Relaxed surfaces of NbMg5Rh6 (P-3m1)

Miller indices refer to the conventional cell with roughly a = 4.4 Å, c = 10.7 Å. A slab's termination, or an adsorbate's site, needn't be the most stable one. Unless it was free, the lattice is the bulk crystal's, which may come from another functional.

A (0001) slab (5 Mg, 1 Nb and 6 Rh atoms), relaxed in r2SCAN with the first 4 atoms held:
12
Lattice="4.4027 0 0 -2.2013 3.8128 0 0 0 24.4594" pbc="T T F"
Mg 2.201 1.271 10.91
Rh 0 0 11.925
Mg 0 2.542 12.645
Rh 2.201 1.271 13.661
Mg 0 2.542 7.415
Rh 2.201 1.271 8.314
Mg 0 0 9.158
Rh 0 2.542 10.036
Nb 0 0 14.508
Rh 0 2.542 15.357
Mg 2.201 1.271 16.457
Rh 0 0 16.859

A (11-20) slab (25 Mg, 5 Nb and 30 Rh atoms), relaxed in r2SCAN:
60
Lattice="7.6257 0 0 0 10.694 0 0 0 23.5854" pbc="T T F"
Mg 5.035 1.791 7.11
Mg 2.591 8.903 7.11
Mg 2.536 3.597 7.348
Mg 5.089 7.097 7.348
Mg 0 5.347 7.38
Nb 0 0 7.529
Rh 2.475 0.83 7.493
Rh 7.569 2.481 7.512
Rh 5.094 4.391 7.545
Rh 2.531 6.303 7.545
Rh 0.056 8.213 7.512
Rh 5.15 9.864 7.493
Nb 3.813 0 9.511
Rh 3.868 2.571 9.537
Rh 3.757 8.123 9.537
Rh 6.351 0.871 9.6
Mg 1.315 1.853 9.636
Mg 6.376 3.589 9.638
Rh 1.285 4.44 9.57
Mg 3.813 5.347 9.632
Rh 6.34 6.254 9.57
Mg 1.25 7.105 9.638
Mg 6.31 8.841 9.636
Rh 1.274 9.823 9.6
Nb 0 0 11.793
Rh 2.552 0.817 11.793
Mg 5.056 1.858 11.793
Rh 0.007 2.577 11.793
Mg 2.559 3.566 11.793
Rh 5.094 4.459 11.793
Mg 0 5.347 11.793
Rh 2.531 6.235 11.793
Mg 5.066 7.128 11.793
Rh 7.619 8.117 11.793
Mg 2.57 8.836 11.793
Rh 5.074 9.877 11.793
Mg 1.315 1.853 13.949
Mg 6.376 3.589 13.948
Mg 1.25 7.105 13.948
Mg 6.31 8.841 13.949
Rh 6.351 0.871 13.985
Rh 3.868 2.571 14.049
Rh 1.285 4.44 14.016
Mg 3.813 5.347 13.953
Rh 6.34 6.254 14.016
Rh 3.757 8.123 14.049
Rh 1.274 9.823 13.985
Nb 3.813 0 14.074
Rh 5.094 4.391 16.04
Rh 2.531 6.303 16.04
Nb 0 0 16.056
Rh 2.475 0.83 16.092
Rh 7.569 2.481 16.073
Rh 0.056 8.213 16.073
Rh 5.15 9.864 16.092
Mg 2.536 3.597 16.238
Mg 0 5.347 16.205
Mg 5.089 7.097 16.238
Mg 5.035 1.791 16.475
Mg 2.591 8.903 16.475

A (01-14) slab (25 Mg, 5 Nb and 30 Rh atoms), relaxed in r2SCAN:
60
Lattice="4.4027 0 0 0 18.627 0 0 0 23.7015" pbc="T T F"
Mg 2.201 12.334 7.171
Mg 2.201 6.125 7.286
Mg 2.201 3.076 7.437
Mg 2.201 15.493 7.418
Mg 2.201 18.603 7.422
Rh 0 7.792 7.547
Rh 0 1.528 7.609
Rh 0 4.647 7.565
Nb 2.201 9.211 7.646
Rh 0 10.749 7.59
Rh 0 13.807 7.65
Rh 0 17.07 7.624
Rh 2.201 1.521 9.641
Rh 2.201 4.688 9.612
Rh 2.201 7.75 9.602
Rh 2.201 10.854 9.62
Nb 0 12.38 9.62
Mg 0 15.526 9.635
Mg 0 3.1 9.698
Mg 0 6.162 9.672
Rh 2.201 13.889 9.685
Rh 2.201 16.978 9.727
Mg 0 18.62 9.699
Mg 0 9.23 9.768
Mg 2.201 0.025 11.786
Mg 2.201 3.111 11.794
Rh 0 7.725 11.838
Rh 0 10.896 11.77
Rh 0 13.982 11.801
Rh 0 1.487 11.932
Rh 0 4.658 11.864
Mg 2.201 6.192 11.851
Mg 2.201 9.272 11.907
Mg 2.201 12.358 11.916
Nb 2.201 15.505 11.851
Rh 0 17.029 11.901
Mg 0 3.153 13.934
Mg 0 6.222 14.03
Mg 0 9.283 14.004
Mg 0 12.391 14.003
Rh 2.201 14.033 13.974
Rh 2.201 17.122 14.016
Nb 0 0.003 14.082
Rh 2.201 1.529 14.082
Rh 2.201 4.633 14.1
Rh 2.201 7.696 14.09
Rh 2.201 10.863 14.06
Mg 0 15.485 14.067
Rh 0 1.634 16.111
Nb 2.201 3.172 16.056
Rh 0 7.736 16.136
Rh 0 10.855 16.093
Rh 0 13.94 16.078
Rh 0 17.203 16.052
Rh 0 4.592 16.154
Mg 2.201 9.307 16.264
Mg 2.201 12.407 16.279
Mg 2.201 15.517 16.283
Mg 2.201 6.258 16.416
Mg 2.201 0.05 16.531

A (10-10) slab (15 Mg, 3 Nb and 18 Rh atoms), relaxed in r2SCAN:
36
Lattice="4.4027 0 0 0 10.694 0 0 0 24.9475" pbc="T T F"
Mg 0 1.807 7.257
Mg 0 7.117 7.408
Rh 0 4.394 7.608
Rh 0 9.896 7.58
Rh 2.201 2.531 8.612
Mg 2.201 5.313 8.681
Rh 2.201 8.11 8.655
Nb 2.201 10.651 8.658
Rh 0 0.862 9.924
Rh 0 6.237 9.921
Mg 0 3.555 9.981
Mg 0 8.831 9.957
Mg 2.201 1.853 11.178
Rh 2.201 4.452 11.231
Mg 2.201 7.115 11.2
Rh 2.201 9.867 11.195
Nb 0 0 12.474
Rh 0 2.573 12.475
Mg 0 5.347 12.474
Rh 0 8.121 12.473
Mg 2.201 3.579 13.747
Rh 2.201 6.242 13.717
Rh 2.201 0.827 13.752
Mg 2.201 8.841 13.769
Mg 0 1.863 14.991
Rh 0 4.457 15.027
Mg 0 7.139 14.966
Rh 0 9.832 15.024
Nb 2.201 0.043 16.29
Rh 2.201 2.584 16.293
Mg 2.201 5.381 16.266
Rh 2.201 8.163 16.336
Rh 0 6.3 17.34
Rh 0 0.798 17.368
Mg 0 3.577 17.54
Mg 0 8.887 17.691

A (10-11) slab (30 Mg, 6 Nb and 36 Rh atoms), relaxed in r2SCAN:
72
Lattice="4.4027 0 0 0 22.7068 0 0 0 25.5542" pbc="T T F"
Mg 0 5.164 7.47
Rh 2.201 9.598 7.947
Mg 2.201 3.02 8.014
Rh 0 20.917 7.95
Mg 0 14.44 8.107
Mg 0 0.808 8.416
Rh 0 7.682 8.478
Mg 2.201 12.218 8.463
Rh 2.201 18.956 8.555
Rh 2.201 5.524 8.824
Rh 0 16.859 9.074
Nb 2.201 21.351 9.148
Nb 0 10.062 9.168
Rh 0 3.285 9.335
Rh 2.201 14.661 9.452
Mg 2.201 7.875 9.838
Rh 2.201 1.114 9.906
Mg 0 19.234 9.877
Rh 0 12.478 9.955
Mg 0 5.807 10.401
Mg 2.201 17.116 10.476
Rh 0 21.798 10.649
Rh 2.201 10.46 10.665
Mg 2.201 3.768 10.907
Mg 0 15.086 11.034
Rh 0 8.438 11.311
Rh 2.201 19.761 11.328
Mg 0 1.676 11.479
Mg 2.201 13.036 11.555
Rh 2.201 6.349 11.953
Rh 0 17.684 11.993
Mg 2.201 22.337 12.133
Mg 0 10.99 12.174
Rh 0 4.158 12.452
Rh 2.201 15.496 12.576
Nb 2.201 8.792 12.777
Nb 0 20.146 12.777
Rh 2.201 2.089 12.978
Rh 0 13.426 13.102
Mg 0 6.595 13.38
Mg 2.201 17.955 13.421
Rh 2.201 11.235 13.601
Rh 0 22.608 13.561
Mg 2.201 4.549 13.999
Mg 0 15.909 14.075
Rh 0 9.147 14.243
Rh 2.201 20.53 14.226
Mg 0 2.498 14.52
Mg 2.201 13.817 14.648
Rh 2.201 7.125 14.889
Rh 0 18.493 14.905
Mg 2.201 0.469 15.078
Mg 0 11.777 15.153
Rh 0 5.107 15.599
Rh 2.201 16.471 15.648
Mg 2.201 9.71 15.716
Mg 0 21.058 15.677
Rh 2.201 2.924 16.102
Rh 0 14.3 16.219
Nb 0 7.523 16.386
Nb 2.201 18.941 16.406
Rh 0 0.726 16.481
Rh 2.201 12.061 16.73
Rh 2.201 21.336 16.999
Mg 2.201 5.367 17.091
Rh 0 9.903 17.076
Mg 0 16.777 17.138
Mg 0 3.145 17.447
Mg 2.201 14.564 17.54
Rh 2.201 7.987 17.607
Rh 0 19.374 17.604
Mg 0 12.421 18.085

A (01-13) slab (20 Mg, 4 Nb and 24 Rh atoms), relaxed in r2SCAN with the first 18 atoms held:
48
Lattice="4.4027 0 0 -2.2013 15.6589 0 0 0 25.07" pbc="T T F"
Mg 2.201 0.337 10.634
Rh 0 1.757 10.976
Mg 2.201 3.378 11.103
Rh 0 4.89 11.346
Mg 2.201 6.437 11.553
Rh 0 7.983 11.76
Mg 2.201 9.496 12.003
Rh 0 11.117 12.13
Mg 2.201 12.537 12.472
Rh 0 14.16 12.598
Nb 0 0 12.855
Rh 2.201 1.499 13.112
Mg 0 3.122 13.238
Rh 2.201 4.542 13.58
Mg 0 6.163 13.707
Rh 2.201 7.676 13.95
Mg 0 9.222 14.157
Rh 2.201 10.768 14.364
Rh 0 8.844 7.46
Mg 2.201 13.196 7.779
Nb 2.201 10.029 7.871
Rh 0 11.608 7.976
Rh 0 14.577 8.447
Mg 0 0.617 8.461
Rh 2.201 2.135 8.852
Mg 0 3.689 8.9
Rh 2.201 5.211 9.25
Mg 0 6.726 9.306
Rh 2.201 8.274 9.531
Mg 0 9.747 9.918
Rh 2.201 11.384 9.993
Nb 0 12.9 10.216
Rh 2.201 14.371 10.481
Mg 0 12.275 14.557
Rh 2.201 13.901 14.751
Mg 0 15.326 15.035
Rh 0 1.284 15.223
Nb 2.201 2.828 15.434
Rh 0 4.296 15.625
Rh 0 7.373 16.011
Mg 2.201 5.869 16.066
Mg 2.201 8.918 16.353
Rh 0 10.468 16.431
Mg 2.201 11.978 16.795
Rh 0 13.518 16.823
Rh 2.201 1.118 17.178
Mg 2.201 15.064 17.24
Mg 0 2.643 17.653

A (11-21) slab (25 Mg, 5 Nb and 30 Rh atoms), relaxed in r2SCAN with the first 22 atoms held:
60
Lattice="7.6257 0 0 3.8128 10.9182 0 0 0 25.3561" pbc="T T F"
Rh 8.897 9.212 10.81
Nb 3.813 10.031 10.979
Rh 6.355 10.849 11.148
Mg 5.084 0.927 11.352
Rh 7.626 1.632 11.498
Mg 2.542 2.626 11.702
Rh 5.084 3.463 11.875
Mg 7.626 4.35 12.057
Rh 2.542 5.236 12.24
Mg 5.084 6.073 12.412
Rh 7.626 7.067 12.617
Mg 10.168 7.772 12.762
Rh 5.084 8.768 12.967
Nb 7.626 9.587 13.135
Rh 10.168 10.406 13.304
Mg 1.271 0.483 13.509
Rh 3.813 1.188 13.654
Mg 6.355 2.182 13.858
Rh 1.271 3.019 14.031
Mg 3.813 3.906 14.213
Rh 6.355 4.792 14.396
Mg 8.897 5.63 14.568
Mg 2.654 3.54 7.498
Rh 5.05 4.49 7.792
Mg 7.675 5.314 7.785
Rh 2.603 6.125 8.099
Mg 5.133 7.058 8.077
Mg 10.211 8.754 8.206
Rh 7.693 8.025 8.443
Rh 5.127 9.654 8.786
Nb 7.6 10.454 8.908
Mg 1.203 1.344 9.036
Rh 6.282 0.302 9.1
Rh 3.796 1.993 9.309
Mg 6.333 3.021 9.519
Rh 8.867 3.869 9.676
Mg 3.791 4.774 9.992
Rh 6.329 5.657 10.068
Mg 8.878 6.508 10.298
Rh 3.761 7.528 10.432
Mg 6.325 8.192 10.647
Rh 3.77 6.628 14.822
Mg 6.319 7.333 14.881
Rh 8.894 8.292 15.103
Nb 3.813 9.134 15.343
Rh 6.362 10.016 15.458
Mg 5.144 0.062 15.608
Rh 7.664 0.779 15.829
Mg 2.567 1.786 16.058
Rh 5.112 2.593 16.137
Mg 7.647 3.459 16.397
Rh 2.56 4.461 16.447
Mg 5.116 5.196 16.762
Rh 7.7 6.254 16.837
Rh 5.16 7.946 17.197
Nb 7.61 8.666 17.306
Mg 2.602 6.91 17.354
Rh 10.165 9.536 17.446
Rh 3.863 0.072 17.797
Mg 5.04 10.532 17.923

A (01-12) slab (20 Mg, 4 Nb and 24 Rh atoms), relaxed in r2SCAN:
48
Lattice="4.4027 0 0 0 13.1344 0 0 0 27.0802" pbc="T T F"
Rh 0 1.901 7.597
Mg 0 10.119 7.845
Mg 2.201 3.647 7.852
Rh 2.201 11.785 8.427
Rh 0 5.118 8.519
Mg 2.201 6.634 8.798
Nb 0 13.113 8.935
Rh 2.201 1.443 9.415
Rh 0 8 9.446
Mg 0 2.987 9.922
Mg 2.201 9.483 9.894
Rh 0 10.981 10.357
Rh 2.201 4.338 10.492
Mg 0 5.868 10.996
Mg 2.201 12.347 10.99
Rh 0 0.78 11.441
Rh 2.201 7.317 11.469
Nb 2.201 2.211 11.961
Mg 0 8.783 12.004
Rh 0 3.628 12.546
Rh 2.201 10.24 12.48
Mg 2.201 5.203 12.984
Mg 0 11.678 13.029
Rh 2.201 0.109 13.471
Rh 0 6.532 13.609
Mg 0 1.438 14.096
Mg 2.201 8.097 14.051
Rh 2.201 3.013 14.534
Rh 0 9.535 14.601
Nb 0 4.43 15.119
Mg 2.201 10.992 15.076
Rh 2.201 5.861 15.639
Rh 0 12.458 15.612
Mg 2.201 0.773 16.084
Mg 0 7.428 16.09
Rh 0 2.303 16.588
Rh 2.201 8.794 16.723
Mg 2.201 3.654 17.159
Mg 0 10.293 17.186
Rh 2.201 11.776 17.634
Rh 0 5.198 17.665
Nb 2.201 6.662 18.146
Mg 0 0.008 18.282
Rh 2.201 1.523 18.561
Rh 0 7.991 18.654
Mg 0 2.994 19.229
Mg 2.201 9.657 19.235
Rh 2.201 4.74 19.484

A (01-11) slab (15 Mg, 3 Nb and 18 Rh atoms), relaxed in r2SCAN with the first 15 atoms held:
36
Lattice="4.4027 0 0 -2.2013 11.3534 0 0 0 25.568" pbc="T T F"
Rh 0 0.066 10.981
Rh 2.201 3.703 11.034
Rh 0 7.596 10.995
Nb 2.201 1.28 11.898
Mg 0 5.086 11.89
Mg 2.201 8.828 11.905
Rh 0 2.495 12.814
Rh 2.201 6.318 12.8
Rh 0 10.211 12.762
Mg 2.201 3.879 13.67
Mg 0 7.597 13.693
Mg 2.201 11.316 13.717
Rh 2.201 1.347 14.573
Rh 0 4.984 14.625
Rh 2.201 8.877 14.587
Rh 0 10.324 7.525
Rh 0 2.137 7.572
Mg 2.201 3.782 8.269
Mg 0 7.602 8.308
Nb 2.201 11.286 8.387
Rh 2.201 1.251 9.234
Rh 2.201 8.912 9.174
Rh 0 5.035 9.261
Mg 0 2.591 10.096
Mg 2.201 6.324 10.103
Mg 0 10.033 10.138
Mg 0 10.163 15.391
Nb 0 2.552 15.521
Mg 2.201 6.362 15.493
Rh 2.201 3.758 16.275
Rh 0 7.672 16.34
Rh 0 0.166 16.383
Mg 0 5.148 17.293
Mg 2.201 8.829 17.301
Mg 2.201 1.385 17.419
Rh 0 10.139 17.849

A (10-12) slab (20 Mg, 4 Nb and 24 Rh atoms), relaxed in r2SCAN:
48
Lattice="4.4027 0 0 0 13.1344 0 0 0 27.1816" pbc="T T F"
Rh 2.201 4.556 7.606
Rh 2.201 8.593 7.622
Rh 0 6.571 7.666
Mg 2.201 10.931 8.817
Mg 2.201 2.183 8.94
Nb 0 8.676 8.899
Mg 0 4.26 8.965
Mg 0 13.091 8.997
Mg 2.201 6.497 9.058
Rh 0 10.795 10.343
Rh 2.201 13.043 10.364
Rh 0 2.1 10.47
Rh 2.201 8.696 10.489
Rh 2.201 4.382 10.564
Rh 0 6.553 10.568
Mg 2.201 2.069 12.015
Mg 0 4.232 11.998
Mg 2.201 10.91 12.021
Mg 0 13.033 12.021
Nb 2.201 6.522 12.08
Mg 0 8.766 12.073
Rh 2.201 8.62 13.538
Rh 0 2.153 13.644
Rh 2.201 4.328 13.608
Rh 0 6.445 13.573
Rh 0 10.861 13.591
Rh 2.201 13.046 13.59
Mg 2.201 2.007 15.109
Nb 0 4.251 15.102
Mg 2.201 6.541 15.184
Mg 0 8.704 15.167
Mg 2.201 10.875 15.161
Mg 0 12.997 15.16
Rh 2.201 4.22 16.613
Rh 0 6.391 16.617
Rh 0 2.077 16.693
Rh 2.201 8.673 16.712
Rh 0 10.864 16.817
Rh 2.201 13.112 16.838
Mg 0 4.276 18.124
Mg 2.201 6.513 18.217
Mg 0 8.59 18.242
Mg 2.201 10.816 18.184
Nb 2.201 2.097 18.283
Mg 0 12.976 18.365
Rh 2.201 4.202 19.515
Rh 0 2.18 19.56
Rh 0 6.217 19.576

A (11-22) slab (30 Mg, 6 Nb and 36 Rh atoms), relaxed in r2SCAN:
72
Lattice="7.6257 0 0 0 11.5648 0 0 0 26.9165" pbc="T T F"
Rh 7.574 7.712 7.609
Mg 2.579 8.174 7.556
Mg 6.426 2.529 7.772
Rh 5.086 9.059 8.219
Rh 1.229 3.243 8.268
Mg 3.805 4.142 8.382
Nb 7.62 9.928 8.487
Rh 2.461 10.561 8.732
Rh 6.325 4.94 8.784
Mg 5.028 0.04 8.884
Mg 1.242 5.742 9.023
Rh 7.618 0.704 9.297
Rh 3.788 6.65 9.396
Mg 2.539 1.581 9.73
Mg 6.295 7.322 9.768
Rh 5.058 2.412 9.989
Rh 1.258 8.248 10.079
Nb 3.797 9.066 10.363
Mg 7.578 3.274 10.478
Rh 2.508 4.081 10.734
Rh 6.369 9.865 10.739
Mg 5.056 4.881 11.089
Mg 1.294 10.774 11.122
Rh 3.857 11.438 11.35
Rh 7.616 5.845 11.477
Mg 6.361 0.817 11.734
Mg 2.548 6.487 11.727
Rh 1.278 1.599 12.122
Rh 5.073 7.447 12.136
Mg 3.811 2.432 12.416
Nb 0.007 8.225 12.439
Rh 6.339 3.253 12.819
Rh 2.54 8.984 12.753
Mg 1.259 4.067 13.126
Mg 5.083 9.927 13.144
Rh 0.004 10.614 13.416
Rh 3.808 4.973 13.501
Mg 6.356 5.66 13.772
Mg 2.554 11.52 13.791
Rh 5.1 0.77 14.098
Rh 1.273 6.603 14.164
Mg 0.002 1.59 14.501
Nb 3.806 7.362 14.478
Rh 2.535 2.424 14.794
Rh 6.366 8.14 14.78
Mg 5.077 3.206 15.182
Mg 1.265 9.1 15.19
Rh 3.822 9.742 15.44
Rh 7.582 4.149 15.566
Mg 2.519 4.813 15.794
Mg 6.383 10.706 15.827
Rh 5.07 5.722 16.178
Rh 1.305 11.506 16.182
Mg 3.86 0.748 16.438
Nb 0.016 6.522 16.554
Rh 2.555 7.339 16.838
Rh 6.381 1.611 16.927
Mg 5.144 8.265 17.148
Mg 1.273 2.442 17.187
Rh 0.025 8.937 17.521
Rh 3.82 3.318 17.62
Mg 2.571 9.845 17.894
Mg 6.411 3.983 18.032
Rh 5.113 10.648 18.132
Rh 1.351 5.026 18.185
Nb 3.818 5.66 18.43
Mg 0.008 11.445 18.535
Rh 2.584 0.779 18.649
Rh 6.352 6.528 18.698
Mg 5.013 1.493 19.144
Rh 3.864 7.876 19.307
Mg 1.234 7.414 19.36

A (20-21) slab (30 Mg, 6 Nb and 36 Rh atoms), relaxed in r2SCAN with the first 27 atoms held:
72
Lattice="4.4027 0 0 2.2013 21.7252 0 0 0 26.96" pbc="T T F"
Mg 4.403 3.926 11.603
Mg 2.201 11.236 11.615
Mg 4.403 18.34 11.591
Rh 4.403 6.657 12.09
Rh 2.201 13.786 12.07
Rh 4.403 20.987 12.063
Mg 2.201 1.97 12.546
Nb 4.403 9.19 12.542
Mg 2.201 16.409 12.538
Rh 2.201 4.594 13.013
Rh 4.403 11.722 12.993
Rh 2.201 19.118 13.02
Mg 4.403 0.039 13.492
Mg 2.201 7.143 13.468
Mg 4.403 14.454 13.48
Rh 4.403 2.589 13.947
Rh 2.201 9.79 13.94
Rh 4.403 17.185 13.967
Mg 4.403 5.212 14.414
Mg 2.201 12.498 14.422
Nb 4.403 19.718 14.418
Rh 2.201 0.525 14.87
Rh 4.403 7.921 14.897
Rh 2.201 15.122 14.89
Mg 2.201 17.671 15.345
Mg 2.201 3.257 15.357
Mg 4.403 10.567 15.369
Rh 4.403 9.274 7.624
Mg 4.403 11.874 7.732
Rh 2.201 7.394 8.5
Rh 4.403 14.367 8.517
Nb 2.201 9.844 8.781
Mg 4.403 17.079 8.79
Mg 4.403 2.785 8.875
Rh 2.201 12.381 9.194
Rh 4.403 5.355 9.371
Rh 4.403 19.771 9.447
Mg 2.201 0.685 9.623
Mg 2.201 15.092 9.729
Mg 4.403 7.849 9.766
Rh 2.201 3.233 10.17
Rh 4.403 10.499 10.199
Rh 2.201 17.842 10.201
Nb 2.201 20.329 10.64
Mg 2.201 5.852 10.677
Mg 4.403 13.131 10.712
Rh 4.403 1.146 11.047
Rh 2.201 8.591 11.148
Rh 4.403 15.78 11.116
Rh 4.403 13.131 15.84
Rh 2.201 20.309 15.816
Rh 2.201 6.035 15.905
Mg 4.403 15.779 16.248
Mg 4.403 1.313 16.268
Nb 2.201 8.582 16.318
Rh 4.403 3.968 16.829
Rh 2.201 11.07 16.756
Rh 4.403 18.416 16.762
Mg 2.201 13.819 17.233
Mg 4.403 21.094 17.198
Mg 4.403 6.522 17.334
Rh 4.403 9.142 17.506
Rh 2.201 1.87 17.739
Rh 2.201 16.541 17.779
Mg 2.201 4.463 18.092
Mg 4.403 11.841 18.166
Nb 2.201 19.036 18.171
Rh 4.403 14.553 18.446
Rh 2.201 21.51 18.498
Mg 4.403 2.458 19.012
Mg 4.403 17.047 19.243
Rh 4.403 19.672 19.326

A (12-34) slab (45 Mg, 9 Nb and 54 Rh atoms), relaxed in r2SCAN:
108
Lattice="11.6484 0 0 -4.9922 12.1487 0 0 0 27.3696" pbc="T T F"
Rh 0.021 1.958 7.681
Mg 4.959 2.035 8.456
Mg -1.64 4.094 8.61
Mg 3.335 6.091 8.626
Mg 1.578 10.04 8.602
Mg 8.224 8.004 8.666
Rh 4.118 11.32 8.719
Rh 2.444 1.029 8.797
Rh 7.515 2.824 8.821
Rh 0.884 5.063 8.809
Rh 5.789 7.16 8.849
Nb 6.623 12.066 8.777
Mg -2.375 10.718 9.707
Mg 5.86 4.745 9.83
Rh 6.691 9.846 9.821
Nb 7.511 0.684 9.901
Rh 10.016 1.674 9.893
Mg 0.877 2.787 9.926
Rh 3.362 3.664 9.901
Rh 8.357 5.742 9.915
Mg -0.812 6.795 9.862
Rh 1.696 7.735 9.904
Mg 4.133 8.838 9.869
Rh 0.075 11.92 9.867
Rh 0.819 0.341 11.146
Nb 3.346 1.35 11.088
Rh -2.499 8.484 11.09
Mg -0.01 9.451 11.113
Rh 2.453 10.523 11.076
Rh 5.806 2.379 11.156
Mg 8.342 3.469 11.164
Rh -0.818 4.34 11.199
Mg 1.698 5.431 11.207
Rh 4.204 6.433 11.15
Mg 6.677 7.436 11.234
Mg 4.961 11.409 11.207
Rh -1.688 11.23 12.315
Rh 8.311 1.086 12.383
Nb -0.836 2.048 12.4
Mg 4.154 4.14 12.369
Mg -2.483 6.132 12.433
Rh -0.008 7.128 12.409
Mg 2.504 8.119 12.415
Rh 4.98 9.136 12.426
Mg -4.155 10.114 12.433
Mg 0.814 12.124 12.423
Rh 1.67 2.999 12.465
Rh 6.654 4.999 12.487
Mg -0.01 4.834 13.65
Rh 0.822 9.83 13.626
Rh 5.818 11.923 13.626
Mg 1.674 0.636 13.72
Rh 4.158 1.771 13.65
Nb 6.656 2.735 13.685
Rh 9.155 3.7 13.719
Rh 2.503 5.696 13.743
Mg 5.001 6.799 13.694
Rh 7.498 7.789 13.744
Mg -1.664 8.81 13.685
Mg 3.32 10.82 13.676
Rh 6.658 0.471 14.883
Rh -0.006 2.472 14.904
Mg 7.506 5.495 14.947
Mg 0.827 7.505 14.937
Rh 3.34 8.484 14.943
Mg -0.845 11.487 14.936
Mg 9.158 1.331 15
Nb 2.5 3.422 14.969
Rh 5.001 4.384 14.987
Mg 5.817 9.5 14.955
Rh -3.32 10.491 14.961
Rh -1.64 6.389 15.055
Mg 1.643 10.183 16.135
Mg 11.614 0.04 16.163
Rh 2.482 1.13 16.171
Mg 4.97 2.002 16.206
Rh 7.506 3.091 16.214
Rh 0.845 5.129 16.224
Mg 3.359 6.21 16.163
Rh 4.116 11.186 16.219
Nb -1.682 4.121 16.281
Rh 5.868 7.096 16.294
Mg -3.318 8.168 16.257
Rh -0.829 9.135 16.28
Mg 0.787 2.684 17.443
Mg 7.453 0.726 17.54
Rh 9.95 1.806 17.469
Rh 3.297 3.796 17.476
Nb 5.802 4.787 17.468
Rh 8.245 5.699 17.503
Rh 1.629 7.773 17.549
Mg 4.188 8.781 17.501
Rh 6.624 9.884 17.465
Mg -2.516 10.824 17.508
Rh -0.036 11.877 17.454
Mg -0.954 6.902 17.663
Rh 5.798 2.647 18.549
Rh 2.531 10.459 18.521
Rh 0.78 0.407 18.561
Rh -0.78 4.442 18.573
Nb 1.697 5.553 18.592
Rh 4.202 6.299 18.651
Mg 0.096 9.615 18.704
Mg 4.986 11.528 18.744
Mg 3.304 1.376 18.759
Mg 6.743 7.579 18.767
Mg 8.354 3.435 18.914
Rh 1.643 3.512 19.689

A (10-13) slab (40 Mg, 8 Nb and 48 Rh atoms), relaxed in r2SCAN:
96
Lattice="8.8054 0 0 2.2013 15.6589 0 0 0 25.1957" pbc="T T F"
Nb 2.201 15.393 7.725
Mg 2.296 2.059 7.796
Mg 6.508 2.056 7.797
Rh 2.203 9.099 7.866
Rh 6.603 9.083 7.856
Mg 8.807 4.243 8.25
Mg 4.401 4.206 8.311
Rh 4.36 11.189 8.345
Rh 8.848 11.186 8.341
Mg 2.207 6.476 8.644
Mg 6.598 6.475 8.641
Rh 2.202 13.155 8.578
Rh 6.601 13.282 8.694
Rh 4.361 15.3 8.905
Rh 8.846 15.298 8.906
Rh 8.805 1.712 9.139
Mg 4.401 8.572 9.09
Mg 8.807 8.572 9.087
Rh 4.402 1.704 9.232
Rh 2.175 3.94 9.613
Rh 6.629 3.942 9.613
Mg 6.604 10.8 9.591
Mg 2.2 10.735 9.677
Nb 4.436 12.943 10.025
Nb 8.77 12.939 10.02
Rh 4.405 6.104 10.109
Rh 8.804 6.107 10.096
Mg 6.604 15.116 10.523
Rh 6.603 8.349 10.647
Mg 2.201 15.067 10.592
Rh 2.203 8.322 10.677
Mg 2.204 1.518 10.863
Mg 6.6 1.516 10.86
Mg 4.404 3.597 11.212
Mg 8.804 3.635 11.242
Rh 4.407 10.456 11.154
Rh 8.8 10.455 11.155
Mg 2.202 5.743 11.617
Mg 6.604 5.749 11.614
Rh 2.2 12.547 11.574
Rh 6.604 12.556 11.576
Rh 8.798 14.647 11.963
Rh 4.41 14.656 11.967
Mg 4.41 7.878 12.057
Mg 8.799 7.877 12.052
Rh 4.403 1.189 12.425
Rh 8.804 1.208 12.405
Nb 2.201 10.091 12.619
Nb 6.604 10.086 12.576
Rh 2.201 3.329 12.771
Rh 6.605 3.311 12.79
Mg 4.396 12.299 13.139
Mg 8.811 12.3 13.143
Rh 4.396 5.521 13.229
Rh 8.813 5.53 13.233
Rh 2.201 7.621 13.62
Rh 6.606 7.63 13.622
Mg 2.202 14.428 13.581
Mg 6.603 14.434 13.579
Mg 2.2 0.922 13.984
Mg 6.605 0.883 13.953
Rh 4.398 9.721 14.041
Rh 8.81 9.722 14.041
Mg 4.4 3 14.333
Mg 8.809 3.002 14.336
Rh 2.202 11.828 14.549
Rh 6.602 11.855 14.518
Mg 6.604 5.11 14.604
Mg 2.202 5.061 14.672
Rh 4.401 14.073 15.087
Rh 8.807 14.07 15.1
Nb 4.37 7.234 15.17
Nb 8.84 7.238 15.176
Mg 6.605 9.442 15.518
Rh 4.429 0.578 15.583
Rh 8.78 0.576 15.583
Mg 2.201 9.377 15.604
Rh 2.202 2.815 15.964
Rh 6.605 2.807 16.057
Mg 4.404 11.605 16.106
Mg 8.803 11.605 16.108
Rh 4.444 4.877 16.29
Rh 8.764 4.879 16.29
Rh 2.204 6.895 16.502
Rh 6.603 7.022 16.618
Mg 2.207 13.701 16.554
Mg 6.598 13.701 16.551
Mg 2.203 0.312 16.885
Mg 6.602 0.275 16.946
Rh 4.446 8.988 16.85
Rh 8.762 8.991 16.855
Rh 2.202 11.094 17.34
Rh 6.602 11.078 17.33
Mg 4.308 2.459 17.4
Mg 8.901 2.462 17.399
Nb 6.605 4.784 17.471
